Relaxed point defects in GeInAsS (P63mc)

Each is one defect in a periodic cell, named by the atoms that it adds and removes. Nearby atoms may have rearranged, and its site needn't be the most stable one. Unless it was free, the lattice is the bulk crystal's, which may come from another functional.

One interstitial As atom (As15Ge14In14S14, charge +2, atomic moments summing to 0.5 μB), loosely relaxed in r2SCAN+rVV10:
57
Lattice="7.6228 6.6015 0 -1.9057 9.9023 0 0 0 15.9869" pbc="T T T"
As -0.014 2.261 1.411
As 5.657 5.47 1.406
As 0.045 8.774 1.412
As 1.89 5.512 1.459
As 3.794 8.817 1.459
As 1.915 12.105 1.46
As 5.706 12.111 1.477
Ge 7.599 6.607 2.363
Ge 1.897 3.31 2.544
Ge -0.024 6.61 2.575
Ge 3.783 6.619 2.55
Ge 1.882 9.919 2.572
Ge 5.686 9.913 2.565
Ge 3.791 13.214 2.585
In 7.604 6.605 4.933
In 1.939 3.327 5.171
In -0.024 6.584 5.211
In 3.761 6.641 5.183
In 1.913 9.94 5.206
In 5.65 9.936 5.196
In 3.798 13.2 5.228
S -0.016 2.169 6.285
S 5.748 5.577 6.334
S -0.068 8.86 6.339
S 1.893 5.504 6.42
S 3.79 8.811 6.444
S 1.887 12.122 6.452
S 5.701 12.118 6.456
As 0.014 0.133 8.209
As 0.009 4.411 9.427
As 3.799 4.356 9.447
As 1.945 7.704 9.451
As 3.835 10.983 9.461
As 5.727 14.419 9.775
As 5.847 7.603 9.86
As -0.093 10.913 9.87
Ge 1.887 3.401 10.649
Ge 3.741 6.498 10.65
Ge 0.136 6.565 10.633
Ge 5.768 9.976 10.634
Ge 3.754 13.161 10.645
Ge 2.042 9.825 10.67
Ge -1.876 9.839 11.2
In 1.931 3.302 13.295
In 0.052 6.555 13.279
In 3.793 6.554 13.302
In 1.95 9.849 13.31
In 5.753 9.885 13.276
In 3.804 13.18 13.287
In -1.888 9.864 13.797
S 0.019 4.364 14.49
S 3.832 4.375 14.513
S 1.908 7.671 14.515
S 3.846 10.978 14.46
S 5.616 7.739 14.575
S 0.131 11.044 14.574
S 5.742 14.131 14.573

One interstitial Ge atom (As14Ge15In14S14, charge +4), relaxed in r2SCAN+rVV10:
57
Lattice="7.6228 6.6015 0 -1.9057 9.9023 0 0 0 15.9869" pbc="T T T"
As 0.009 2.237 1.334
As 5.676 5.438 1.335
As 0.078 8.739 1.334
As 1.921 5.472 1.419
As 3.821 8.783 1.429
As 1.926 12.075 1.462
As 5.74 12.064 1.458
Ge -1.9 9.876 2.25
Ge 1.889 3.277 2.5
Ge 0.008 6.594 2.512
Ge 3.816 6.575 2.497
Ge 1.895 9.869 2.522
Ge 5.723 9.856 2.522
Ge 3.823 13.198 2.514
In -1.899 9.881 4.801
In 1.938 3.3 5.143
In 3.782 6.606 5.141
In 0.001 6.554 5.155
In 1.916 9.912 5.166
In 5.683 9.875 5.168
In 3.842 13.168 5.163
S 0.016 2.068 6.249
S 5.822 5.551 6.249
S -0.097 8.84 6.264
S 1.912 5.479 6.367
S 3.798 8.776 6.382
S 1.923 12.105 6.36
S 5.732 12.07 6.373
Ge 0.004 0.009 8.096
As -0.037 4.446 9.533
As 3.781 4.387 9.541
As 1.93 7.725 9.524
As 3.8 11.017 9.538
As 5.804 7.659 9.868
As -0.117 10.952 9.886
As 5.704 14.436 9.878
Ge 1.862 3.381 10.703
Ge 3.777 6.547 10.704
Ge 0.084 6.612 10.7
Ge 1.966 9.867 10.722
Ge 5.723 9.981 10.724
Ge 3.757 13.179 10.715
Ge 7.615 6.605 11.192
In 1.895 3.318 13.358
In 0.009 6.628 13.352
In 3.823 6.615 13.356
In 1.917 9.915 13.379
In 5.714 9.925 13.377
In 3.813 13.221 13.372
In 0.002 0.015 13.794
S -0.002 4.427 14.539
S 3.805 4.415 14.534
S 1.912 7.708 14.539
S 3.809 11.028 14.563
S 5.631 7.768 14.658
S 0.088 11.074 14.652
S 5.722 14.216 14.655

One interstitial Ge atom (As14Ge15In14S14, charge +2), relaxed in r2SCAN+rVV10:
57
Lattice="7.6228 6.6015 0 -1.9057 9.9023 0 0 0 15.9869" pbc="T T T"
As -0.009 2.273 1.394
As 5.65 5.449 1.392
As 0.072 8.752 1.391
As 1.905 5.495 1.471
As 3.806 8.804 1.464
As 1.912 12.089 1.462
As 5.714 12.091 1.469
Ge 7.613 6.596 2.29
Ge 1.901 3.293 2.558
Ge -0.019 6.595 2.568
Ge 3.795 6.608 2.56
Ge 1.891 9.905 2.574
Ge 5.693 9.899 2.578
Ge 3.797 13.194 2.574
In 7.615 6.597 4.846
In 1.952 3.31 5.191
In -0.019 6.541 5.2
In 3.752 6.635 5.194
In 1.927 9.94 5.214
In 5.654 9.902 5.216
In 3.818 13.154 5.215
S -0.001 2.113 6.286
S 5.782 5.554 6.293
S -0.08 8.835 6.302
S 1.898 5.489 6.44
S 3.783 8.792 6.47
S 1.906 12.113 6.471
S 5.716 12.087 6.467
Ge 5.72 16.48 8.021
As -0.01 4.406 9.503
As 3.815 4.388 9.505
As 1.928 7.705 9.514
As 3.815 11.003 9.525
As 5.777 7.669 9.766
As -0.058 10.963 9.764
As 5.714 14.368 9.774
Ge 1.904 3.364 10.675
Ge 3.792 6.545 10.685
Ge 0.079 6.575 10.675
Ge 1.97 9.86 10.695
Ge 5.738 9.959 10.7
Ge 3.772 13.168 10.703
Ge -1.892 9.896 11.054
In 1.925 3.323 13.314
In 0.024 6.596 13.313
In 3.825 6.595 13.323
In 1.929 9.892 13.328
In 5.743 9.918 13.332
In 3.813 13.205 13.338
In -1.89 9.905 13.652
S 0.022 4.404 14.517
S 3.823 4.409 14.525
S 1.917 7.695 14.508
S 3.825 11 14.508
S 5.657 7.749 14.593
S 0.089 11.056 14.578
S 5.737 14.219 14.588

One interstitial Ge atom (As14Ge15In14S14, charge +1, atomic moments summing to 0.5 μB), loosely relaxed in r2SCAN+rVV10:
57
Lattice="7.6228 6.6015 0 -1.9057 9.9023 0 0 0 15.9869" pbc="T T T"
As -0.01 2.268 1.391
As 5.651 5.463 1.388
As 0.057 8.763 1.389
As 3.801 8.811 1.433
As 1.911 12.103 1.434
As 1.898 5.505 1.455
As 5.711 12.109 1.459
Ge 7.605 6.602 2.32
Ge 1.902 3.303 2.543
Ge 3.787 6.622 2.546
Ge -0.02 6.604 2.569
Ge 1.893 9.917 2.551
Ge 5.686 9.91 2.556
Ge 3.789 13.205 2.567
In 5.708 16.492 4.883
In 1.946 3.305 5.171
In -0.02 6.549 5.202
In 3.757 6.614 5.181
In 1.932 9.907 5.19
In 5.655 9.909 5.19
In 3.807 13.159 5.209
S -0.008 2.138 6.268
S 5.767 5.552 6.299
S -0.065 8.837 6.307
S 1.893 5.482 6.426
S 3.8 8.784 6.449
S 1.896 12.096 6.441
S 5.707 12.089 6.454
Ge 0.018 0.031 8.073
As 0.007 4.415 9.517
As 3.797 4.393 9.525
As 1.919 7.722 9.525
As 3.835 11.004 9.539
As 5.793 7.656 9.776
As -0.059 10.962 9.788
As 5.709 14.364 9.768
Ge 1.903 3.381 10.694
Ge 0.096 6.589 10.684
Ge 3.763 6.567 10.694
Ge 2.001 9.875 10.705
Ge 5.757 9.963 10.691
Ge 3.752 13.184 10.7
Ge -1.889 9.886 11.052
In 1.937 3.319 13.327
In 0.059 6.571 13.317
In 3.785 6.564 13.333
In 1.956 9.864 13.334
In 5.743 9.901 13.321
In 3.797 13.191 13.334
In -1.892 9.895 13.643
S 0.018 4.38 14.533
S 3.839 10.993 14.524
S 3.827 4.39 14.573
S 1.914 7.692 14.565
S 5.646 7.729 14.583
S 0.098 11.035 14.574
S 5.744 14.201 14.564

One interstitial In atom (As14Ge14In15S14, charge +3), relaxed in r2SCAN+rVV10:
57
Lattice="7.6228 6.6015 0 -1.9057 9.9023 0 0 0 15.9869" pbc="T T T"
As -0.008 2.286 1.337
As 5.634 5.44 1.323
As 0.081 8.739 1.333
As 1.906 5.486 1.418
As 3.803 8.809 1.422
As 1.915 12.094 1.449
As 5.714 12.078 1.45
Ge 7.607 6.592 2.178
Ge 1.894 3.296 2.518
Ge -0.011 6.591 2.519
Ge 3.793 6.605 2.501
Ge 1.884 9.896 2.534
Ge 5.696 9.881 2.542
Ge 3.806 13.208 2.536
In 5.709 16.495 4.716
In 3.744 6.644 5.14
In 1.963 3.327 5.155
In -0.02 6.523 5.156
In 1.919 9.949 5.173
In 5.648 9.885 5.182
In 3.842 13.162 5.175
S 0.013 2.064 6.223
S 5.816 5.581 6.225
S -0.124 8.849 6.223
S 1.903 5.498 6.41
S 3.77 8.792 6.43
S 1.922 12.124 6.417
S 5.721 12.072 6.426
In 7.621 6.599 8.002
As -0.015 4.412 9.524
As 3.807 4.382 9.54
As 1.939 7.723 9.528
As 3.814 11.001 9.524
As 5.828 7.645 9.896
As -0.098 10.923 9.898
As 5.712 14.424 9.886
Ge 1.888 3.357 10.705
Ge 3.784 6.545 10.711
Ge 0.099 6.585 10.693
Ge 1.994 9.861 10.738
Ge 5.73 9.979 10.728
Ge 3.766 13.155 10.723
Ge -1.892 9.886 11.224
In 1.908 3.305 13.346
In 0.03 6.61 13.338
In 3.826 6.603 13.355
In 1.934 9.895 13.385
In 5.732 9.923 13.373
In 3.817 13.2 13.368
In -1.892 9.901 13.817
S 0.019 4.416 14.53
S 3.813 4.403 14.523
S 1.919 7.691 14.545
S 3.824 11.01 14.565
S 5.738 14.184 14.646
S 5.633 7.765 14.653
S 0.108 11.068 14.653

One interstitial In atom (As14Ge14In15S14, charge +1), relaxed in r2SCAN+rVV10:
57
Lattice="7.6228 6.6015 0 -1.9057 9.9023 0 0 0 15.9869" pbc="T T T"
As -0.001 2.256 1.343
As 5.653 5.459 1.348
As 0.059 8.748 1.347
As 1.906 5.489 1.375
As 3.802 8.797 1.365
As 1.91 12.084 1.365
As 5.708 12.087 1.366
Ge 7.611 6.593 2.261
Ge 1.913 3.297 2.479
Ge -0.025 6.566 2.483
Ge 3.774 6.616 2.484
Ge 1.902 9.908 2.486
Ge 5.679 9.901 2.48
Ge 3.794 13.178 2.483
In 5.71 16.491 4.802
In 1.973 3.33 5.097
In -0.012 6.51 5.102
In 3.724 6.642 5.103
In 1.963 9.927 5.111
In 5.636 9.937 5.104
In 3.798 13.12 5.108
S -0.009 2.178 6.126
S 5.724 5.51 6.14
S -0.022 8.797 6.148
S 1.895 5.488 6.377
S 3.809 8.792 6.396
S 1.895 12.092 6.39
S 5.707 12.101 6.386
In 7.617 6.609 7.977
As -0.007 4.394 9.619
As 3.81 4.388 9.626
As 1.915 7.692 9.636
As 3.822 11.006 9.643
As 5.714 7.713 9.847
As 0 11.015 9.836
As 5.712 14.287 9.832
Ge 1.912 3.379 10.809
Ge 3.778 6.547 10.804
Ge 0.066 6.556 10.795
Ge 1.976 9.859 10.801
Ge 5.737 9.967 10.828
Ge 3.77 13.167 10.819
Ge -1.89 9.89 11.024
In 1.936 3.347 13.427
In 0.043 6.593 13.415
In 3.813 6.591 13.42
In 1.947 9.891 13.418
In 5.746 9.942 13.44
In 3.809 13.207 13.436
In -1.88 9.914 13.607
S 0.026 4.409 14.639
S 3.836 4.417 14.645
S 1.925 7.706 14.619
S 5.688 7.734 14.631
S 0.071 11.039 14.627
S 3.821 11.009 14.622
S 5.741 14.26 14.632

One interstitial In atom (As14Ge14In15S14, charge +2, atomic moments summing to 0.6 μB), relaxed in r2SCAN+rVV10:
57
Lattice="7.6228 6.6015 0 -1.9057 9.9023 0 0 0 15.9869" pbc="T T T"
As 5.646 5.447 1.343
As 0.067 8.745 1.347
As -0.004 2.265 1.352
As 1.906 5.487 1.403
As 3.802 8.801 1.405
As 1.913 12.087 1.416
As 5.711 12.082 1.416
Ge 7.607 6.589 2.228
Ge 1.903 3.297 2.506
Ge -0.018 6.58 2.507
Ge 3.784 6.607 2.5
Ge 1.891 9.9 2.519
Ge 5.688 9.891 2.521
Ge 3.799 13.192 2.519
In 5.702 16.482 4.768
In 1.967 3.32 5.132
In -0.018 6.518 5.135
In 3.737 6.641 5.128
In 1.937 9.934 5.152
In 5.642 9.911 5.152
In 3.817 13.137 5.152
S -0.001 2.118 6.186
S 5.764 5.54 6.203
S -0.075 8.821 6.203
S 1.898 5.489 6.395
S 3.79 8.791 6.421
S 1.906 12.103 6.417
S 5.714 12.086 6.417
In 7.614 6.615 7.998
As -0.007 4.415 9.557
As 3.799 4.389 9.567
As 1.934 7.704 9.56
As 3.818 11.008 9.585
As 5.764 7.683 9.863
As -0.043 10.974 9.859
As 5.719 14.358 9.851
Ge 1.897 3.374 10.748
Ge 0.093 6.576 10.734
Ge 3.778 6.545 10.75
Ge 1.986 9.85 10.76
Ge 5.744 9.977 10.766
Ge 3.766 13.175 10.759
Ge -1.89 9.895 11.119
In 1.922 3.325 13.378
In 0.033 6.603 13.366
In 3.825 6.599 13.381
In 1.944 9.898 13.393
In 5.738 9.931 13.398
In 3.817 13.201 13.392
In -1.885 9.907 13.702
S 0.021 4.414 14.574
S 3.826 4.407 14.573
S 1.923 7.699 14.567
S 5.666 7.749 14.632
S 3.826 11.01 14.588
S 0.089 11.052 14.63
S 5.738 14.225 14.629

S in place of one As atom (As13Ge14In14S15, charge +1), relaxed in r2SCAN+rVV10:
56
Lattice="7.6228 6.6015 0 -1.9057 9.9023 0 0 0 15.9869" pbc="T T T"
As 1.867 5.484 1.469
As 5.736 5.532 1.456
As 0.004 8.842 1.467
As 3.839 8.77 1.473
As 1.874 12.105 1.467
As 5.731 12.078 1.459
S 0.003 2.203 1.798
Ge -0.036 6.628 2.611
Ge 3.788 6.57 2.608
Ge 1.921 9.911 2.608
Ge 3.798 13.213 2.578
Ge 1.914 3.328 2.674
Ge 5.666 9.922 2.665
Ge 5.715 16.475 2.671
In -0.013 6.604 5.246
In 3.802 6.593 5.243
In 1.906 9.903 5.242
In 3.805 13.202 5.219
In 1.891 3.297 5.323
In 7.62 6.61 5.321
In 5.714 9.9 5.312
S 5.703 5.486 6.445
S 3.798 8.788 6.449
S 1.92 12.101 6.446
S 5.704 12.118 6.448
S -0.009 2.203 6.506
S 1.893 5.515 6.455
S 0.015 8.8 6.454
As -0.001 4.404 9.532
As 3.807 4.405 9.536
As 1.902 7.709 9.537
As 5.714 7.708 9.53
As -0.002 11.006 9.531
As 3.809 11.005 9.529
As 5.717 14.31 9.535
Ge 1.916 3.297 10.646
Ge 0.012 6.598 10.645
Ge 3.823 6.602 10.644
Ge -1.896 9.905 10.644
Ge 1.918 9.905 10.645
Ge 5.729 9.902 10.642
Ge 3.824 13.2 10.64
In 1.919 3.306 13.276
In 0.014 6.594 13.278
In 3.828 6.611 13.276
In -1.895 9.9 13.274
In 1.904 9.906 13.276
In 5.725 9.906 13.271
In 3.82 13.207 13.271
S 0.006 4.391 14.49
S 3.823 4.409 14.486
S 1.914 7.704 14.49
S 5.734 7.709 14.487
S -0.002 11.01 14.49
S 3.812 11.005 14.48
S 5.728 14.298 14.485

S in place of one Ge atom (As14Ge13In14S15, charge +2), relaxed in r2SCAN+rVV10:
56
Lattice="7.6228 6.6015 0 -1.9057 9.9023 0 0 0 15.9869" pbc="T T T"
As 1.885 5.492 1.371
As 3.753 8.792 1.389
As 1.9 12.13 1.379
As 5.721 12.082 1.359
As -0.025 2.109 1.468
As 5.777 5.555 1.471
As -0.092 8.868 1.494
Ge 1.886 3.303 2.546
Ge -0.034 6.584 2.538
Ge 5.643 9.899 2.541
Ge 3.817 13.182 2.534
Ge 3.761 6.618 2.552
Ge 1.883 9.96 2.563
S 7.582 6.618 2.722
In 1.922 3.319 5.174
In -0.027 6.561 5.165
In 3.76 6.629 5.18
In 1.916 9.932 5.194
In 5.666 9.92 5.173
In 3.805 13.174 5.166
In 7.605 6.611 5.504
S -0.016 2.275 6.393
S 1.885 5.504 6.378
S 5.644 5.47 6.387
S 0.039 8.764 6.386
S 3.798 8.807 6.398
S 1.897 12.121 6.393
S 5.7 12.103 6.391
As 0.019 4.396 9.603
As 3.822 4.411 9.601
As 1.908 7.697 9.602
As 5.724 7.698 9.612
As 0.01 11.006 9.622
As 3.821 11.002 9.591
As 5.734 14.303 9.612
Ge 1.94 3.305 10.722
Ge 0.026 6.585 10.719
Ge 3.826 6.6 10.719
Ge -1.884 9.895 10.722
Ge 1.935 9.891 10.708
Ge 5.743 9.901 10.702
Ge 3.832 13.198 10.702
In -1.883 9.902 13.348
In 1.932 9.897 13.334
In 5.741 9.905 13.331
In 3.837 13.2 13.334
In 1.961 3.318 13.368
In 0.023 6.574 13.361
In 3.817 6.613 13.358
S 5.732 7.709 14.549
S 0.031 11.007 14.545
S 3.832 11 14.547
S 0.025 4.36 14.6
S 3.873 4.425 14.607
S 1.895 7.71 14.589
S 5.74 14.294 14.552

S in place of one Ge atom (As14Ge13In14S15, charge +1, atomic moments summing to 0.5 μB), loosely relaxed in r2SCAN+rVV10:
56
Lattice="7.6228 6.6015 0 -1.9057 9.9023 0 0 0 15.9869" pbc="T T T"
As 0.121 8.765 1.363
As 1.887 5.403 1.481
As 3.855 8.772 1.497
As 1.949 12.145 1.482
As 5.73 12.089 1.469
As -0.014 2.038 1.648
As 5.784 5.58 1.632
Ge 1.932 9.912 2.544
Ge 0.014 6.611 2.551
Ge 3.732 6.586 2.635
Ge 1.924 3.23 2.682
Ge 5.708 9.916 2.655
Ge 3.85 13.192 2.658
S 7.354 6.712 2.95
In -0.05 6.603 5.18
In 1.872 9.917 5.173
In 1.889 3.307 5.309
In 3.727 6.617 5.26
In 5.663 9.936 5.281
In 3.78 13.184 5.283
In 7.486 6.661 5.553
S -0.032 8.811 6.393
S 3.752 8.821 6.441
S -0.051 2.293 6.549
S 1.828 5.525 6.456
S 5.58 5.469 6.523
S 1.883 12.068 6.466
S 5.71 12.133 6.47
As 0.02 4.402 9.522
As 3.825 4.406 9.511
As 1.909 7.704 9.511
As 5.733 7.707 9.528
As 0.017 11.014 9.529
As 3.83 11.01 9.514
As 5.739 14.309 9.525
Ge 1.939 3.307 10.643
Ge 0.029 6.595 10.642
Ge 3.831 6.601 10.623
Ge -1.872 9.902 10.639
Ge 1.939 9.898 10.625
Ge 5.747 9.907 10.633
Ge 3.839 13.206 10.627
In 1.953 3.309 13.282
In 0.03 6.59 13.281
In 3.843 6.608 13.254
In -1.874 9.904 13.269
In 1.939 9.898 13.258
In 5.747 9.901 13.263
In 3.845 13.203 13.259
S 0.029 4.38 14.496
S 3.862 4.419 14.488
S 1.936 7.699 14.477
S 5.745 7.702 14.47
S 0.036 11.004 14.473
S 3.837 11.001 14.466
S 5.743 14.302 14.477

S in place of one In atom (As14Ge14In13S15, charge +3), loosely relaxed in r2SCAN+rVV10:
56
Lattice="7.6228 6.6015 0 -1.9057 9.9023 0 0 0 15.9869" pbc="T T T"
As 5.681 5.474 1.537
As 0.05 8.787 1.558
As 1.878 5.431 1.651
As 3.873 8.893 1.653
As 5.713 12.042 1.664
As 1.819 12.168 1.664
As -0.008 2.279 1.801
Ge 5.707 16.463 2.506
Ge 3.774 6.639 2.637
Ge -0.023 6.606 2.699
Ge 1.898 9.947 2.7
Ge 3.785 13.205 2.697
Ge 1.879 3.332 2.955
Ge 5.704 9.932 2.958
S 7.615 6.626 5.17
In 3.804 6.893 5.221
In -0.022 6.728 5.31
In 1.895 10.179 5.3
In 3.817 13.373 5.304
In 1.803 3.51 5.65
In 5.762 10.095 5.673
S 6.014 5.875 6.289
S -0.323 9.127 6.289
S 1.973 5.838 6.574
S 3.701 8.971 6.586
S 1.943 12.309 6.608
S 5.69 12.406 6.635
S -0.009 2.891 7.378
As 3.865 4.316 9.377
As 5.681 7.523 9.421
As 1.966 7.643 9.375
As 0.045 10.816 9.405
As 3.805 10.906 9.402
As 5.668 14.26 9.383
As 0.015 4.123 9.508
Ge 0.011 6.573 10.349
Ge 2.072 3.09 10.488
Ge 5.622 9.692 10.531
Ge 3.842 13.09 10.539
Ge 3.799 6.457 10.566
Ge -1.881 9.821 10.575
Ge 1.954 9.787 10.582
In 0.009 6.417 13.042
In 1.938 3.161 13.154
In 3.815 6.458 13.192
In 1.924 9.771 13.21
In 5.713 9.755 13.186
In 3.822 13.069 13.167
In 5.732 16.387 13.202
S 0.017 4.266 14.299
S 1.856 7.529 14.319
S 5.774 14.138 14.301
S 3.825 4.256 14.375
S 5.712 7.566 14.393
S 0.017 10.891 14.386
S 3.831 10.878 14.389

S in place of one In atom (As14Ge14In13S15, charge +1), loosely relaxed in r2SCAN+rVV10:
56
Lattice="7.6228 6.6015 0 -1.9057 9.9023 0 0 0 15.9869" pbc="T T T"
As 1.873 5.549 1.514
As 1.891 12.059 1.49
As 5.756 12.123 1.499
As -0.037 2.26 1.564
As 5.631 5.52 1.573
As 0.064 8.764 1.644
As 3.782 8.819 1.587
Ge 7.619 6.606 2.431
Ge 1.924 3.341 2.584
Ge 3.794 13.175 2.569
Ge 3.717 6.631 2.716
Ge 5.653 9.966 2.686
Ge -0.023 6.557 2.772
Ge 1.914 9.955 2.775
S 6.757 7.087 4.823
In 1.94 3.296 5.194
In 3.863 13.165 5.185
In 5.598 9.994 5.328
In 3.602 6.62 5.357
In -0.054 6.743 5.433
In 1.789 9.931 5.43
S -0.072 1.902 6.179
S 5.904 5.722 6.161
S 3.768 8.805 6.54
S -0.131 8.924 6.484
S 1.941 12.232 6.492
S 1.784 5.393 6.564
S 5.667 12.151 6.582
As 0.048 4.336 9.536
As 3.895 4.392 9.541
As 1.966 7.659 9.53
As 5.766 7.664 9.544
As 0.054 10.981 9.524
As 3.868 10.97 9.55
As 5.761 14.274 9.527
Ge 1.998 3.27 10.634
Ge 0.063 6.553 10.619
Ge -1.833 9.867 10.64
Ge 1.968 9.86 10.636
Ge 3.88 6.572 10.672
Ge 5.78 9.851 10.661
Ge 3.886 13.167 10.662
In 1.987 3.273 13.271
In 0.063 6.559 13.259
In 3.875 6.568 13.3
In -1.842 9.87 13.269
In 1.969 9.868 13.267
In 5.779 9.865 13.288
In 3.878 13.169 13.291
S 0.07 4.359 14.476
S 3.88 4.368 14.511
S 1.951 7.673 14.479
S 5.783 7.667 14.496
S 0.061 10.973 14.474
S 3.868 10.964 14.489
S 5.789 14.272 14.481

As in place of one S atom (As15Ge14In14S13, charge -1), relaxed in r2SCAN+rVV10:
56
Lattice="7.6228 6.6015 0 -1.9057 9.9023 0 0 0 15.9869" pbc="T T T"
As 1.911 5.478 1.531
As 5.734 5.52 1.519
As -0.021 8.804 1.533
As 3.828 8.81 1.53
As 1.875 12.102 1.525
As 5.727 12.071 1.523
As 0 2.195 1.579
Ge -0.012 6.598 2.628
Ge 3.799 6.606 2.627
Ge 1.888 9.9 2.627
Ge 3.796 13.205 2.59
Ge 1.892 3.307 2.714
Ge 7.606 6.596 2.713
Ge 5.699 9.906 2.711
In 3.797 13.196 5.202
In -0.005 6.583 5.25
In 3.811 6.615 5.253
In 1.879 9.9 5.251
In 1.833 3.247 5.367
In 7.601 6.676 5.366
In 5.774 9.866 5.362
S 5.669 5.448 6.449
S 5.688 12.155 6.447
S 1.923 5.534 6.451
S 0.012 8.757 6.454
S 3.759 8.807 6.46
S 1.956 12.085 6.453
As -0.013 2.198 6.832
As 0.009 4.417 9.49
As 3.812 4.403 9.498
As 1.906 7.699 9.509
As 5.704 7.698 9.49
As 0.014 10.998 9.492
As 3.818 11.002 9.489
As 5.722 14.307 9.498
Ge 1.922 3.295 10.606
Ge 0.013 6.603 10.632
Ge 3.817 6.592 10.632
Ge -1.894 9.904 10.603
Ge 1.934 9.895 10.622
Ge 5.741 9.901 10.598
Ge 3.829 13.198 10.607
In 1.917 3.301 13.24
In -1.896 9.902 13.235
In 5.733 9.902 13.23
In 3.821 13.202 13.238
In 0.017 6.608 13.261
In 3.807 6.596 13.261
In 1.923 9.891 13.253
S 0.008 4.397 14.448
S 5.724 7.703 14.439
S 0.008 11 14.442
S 3.829 11.003 14.444
S 5.718 14.306 14.449
S 3.821 4.39 14.456
S 1.913 7.703 14.486

As in place of one In atom (As15Ge14In13S14, charge +2), relaxed in r2SCAN+rVV10:
56
Lattice="7.6228 6.6015 0 -1.9057 9.9023 0 0 0 15.9869" pbc="T T T"
As -0.001 2.249 1.531
As 1.899 5.495 1.482
As 5.675 5.48 1.525
As 0.031 8.778 1.522
As 3.803 8.798 1.475
As 1.906 12.107 1.48
As 5.715 12.092 1.48
Ge 7.61 6.608 2.425
Ge 1.926 3.32 2.625
Ge -0.019 6.568 2.618
Ge 3.757 6.622 2.612
Ge 1.914 9.929 2.612
Ge 5.661 9.913 2.622
Ge 3.806 13.176 2.616
In 3.762 6.632 5.24
In 1.898 9.969 5.244
In 1.944 3.307 5.256
In -0.021 6.553 5.253
As 7.605 6.613 5.251
In 5.639 9.876 5.26
In 3.865 13.168 5.253
S -0.008 1.99 6.387
S 5.894 5.62 6.375
S -0.189 8.915 6.367
S 1.901 5.496 6.502
S 3.738 8.793 6.498
S 1.938 12.146 6.499
S 5.736 12.058 6.512
As 0.001 4.379 9.555
As 3.84 4.418 9.551
As 1.892 7.713 9.556
As 5.718 7.707 9.559
As 0.003 11.004 9.568
As 3.816 11.005 9.558
As 5.722 14.307 9.559
Ge 1.942 3.306 10.652
Ge 0.013 6.584 10.656
Ge 3.822 6.61 10.661
Ge -1.894 9.9 10.673
Ge 1.925 9.903 10.672
Ge 5.729 9.895 10.675
Ge 3.837 13.199 10.672
In 1.933 3.313 13.295
In 0.014 6.592 13.297
In 3.816 6.608 13.302
In -1.898 9.903 13.306
In 1.917 9.898 13.302
In 5.731 9.903 13.305
In 3.824 13.208 13.305
S 0.018 4.391 14.511
S 3.831 4.413 14.522
S 1.904 7.703 14.518
S 5.72 7.702 14.514
S 0.01 11.012 14.498
S 3.819 11.003 14.507
S 5.735 14.3 14.51

As in place of one In atom (As15Ge14In13S14, charge +1, atomic moments summing to 0.6 μB), relaxed in r2SCAN+rVV10:
56
Lattice="7.6228 6.6015 0 -1.9057 9.9023 0 0 0 15.9869" pbc="T T T"
As -0.013 2.235 1.471
As 1.89 5.503 1.496
As 5.687 5.483 1.489
As 0.012 8.793 1.492
As 3.8 8.803 1.495
As 1.903 12.115 1.505
As 5.712 12.104 1.512
Ge 7.597 6.622 2.518
Ge 1.883 3.31 2.604
Ge -0.019 6.606 2.621
Ge 3.78 6.606 2.598
Ge 1.89 9.918 2.607
Ge 5.689 9.906 2.61
Ge 3.797 13.207 2.626
In 1.911 3.277 5.238
In 3.777 6.615 5.228
In 1.879 9.947 5.239
In 5.664 9.857 5.249
In -0.028 6.585 5.257
In 3.845 13.189 5.264
As 5.699 16.485 5.374
S -0.012 2.051 6.459
S 1.894 5.48 6.462
S 5.796 5.581 6.469
S 3.744 8.79 6.472
S -0.091 8.864 6.475
S 1.921 12.132 6.485
S 5.726 12.052 6.492
As 0.007 4.391 9.545
As 3.835 4.408 9.543
As 1.908 7.711 9.545
As 3.822 11.006 9.546
As 5.722 7.712 9.556
As 0.011 11.004 9.554
As 5.726 14.306 9.555
Ge 1.937 3.301 10.652
Ge 0.023 6.591 10.653
Ge 3.831 6.601 10.656
Ge -1.886 9.903 10.664
Ge 1.932 9.903 10.665
Ge 5.737 9.903 10.67
Ge 3.838 13.198 10.667
In 1.928 3.309 13.284
In 0.02 6.603 13.284
In 3.826 6.608 13.287
In -1.89 9.908 13.294
In 1.924 9.906 13.293
In 5.736 9.907 13.298
In 3.828 13.21 13.296
S 0.021 4.405 14.492
S 3.826 4.412 14.497
S 1.918 7.705 14.495
S 5.729 7.704 14.499
S 0.015 11.012 14.493
S 3.826 11.008 14.498
S 5.737 14.306 14.494

Ge in place of one S atom (As14Ge15In14S13, charge -2), loosely relaxed in r2SCAN+rVV10:
56
Lattice="7.6228 6.6015 0 -1.9057 9.9023 0 0 0 15.9869" pbc="T T T"
As 5.744 5.536 1.535
As 1.908 5.457 1.576
As -0.048 8.818 1.565
As 3.845 8.824 1.564
As 1.853 12.104 1.554
As 5.727 12.052 1.55
As -0.005 2.197 1.665
Ge -0.018 6.603 2.642
Ge 3.8 6.609 2.643
Ge 1.884 9.894 2.642
Ge 3.791 13.21 2.586
Ge 1.891 3.301 2.818
Ge 7.592 6.592 2.812
Ge 5.694 9.913 2.814
In 3.784 13.2 5.188
In -0.004 6.578 5.257
In 3.814 6.629 5.264
In 1.866 9.907 5.264
In 1.752 3.189 5.511
In 7.585 6.775 5.501
In 5.853 9.83 5.504
S 5.675 12.198 6.45
S 5.637 5.425 6.458
S 1.93 5.552 6.453
S 0.019 8.741 6.46
S 3.731 8.811 6.476
S 1.983 12.077 6.473
Ge -0.024 2.198 7.135
As 0.023 4.42 9.408
As 5.721 7.701 9.408
As 0.019 11.003 9.413
As 3.827 11.001 9.44
As 3.817 4.413 9.458
As 1.9 7.69 9.473
As 5.731 14.306 9.462
Ge 1.926 3.295 10.54
Ge -1.886 9.913 10.535
Ge 5.761 9.902 10.52
Ge 0.017 6.6 10.608
Ge 3.812 6.605 10.599
Ge 1.944 9.889 10.578
Ge 3.832 13.198 10.555
In 1.917 3.296 13.173
In 0.036 6.625 13.243
In 3.78 6.583 13.233
In -1.896 9.902 13.166
In 1.939 9.866 13.216
In 5.747 9.896 13.153
In 3.824 13.195 13.182
S 0.013 4.386 14.396
S 3.819 4.362 14.415
S 5.726 7.703 14.375
S 0.009 10.996 14.379
S 3.853 10.997 14.389
S 5.707 14.315 14.403
S 1.92 7.705 14.514
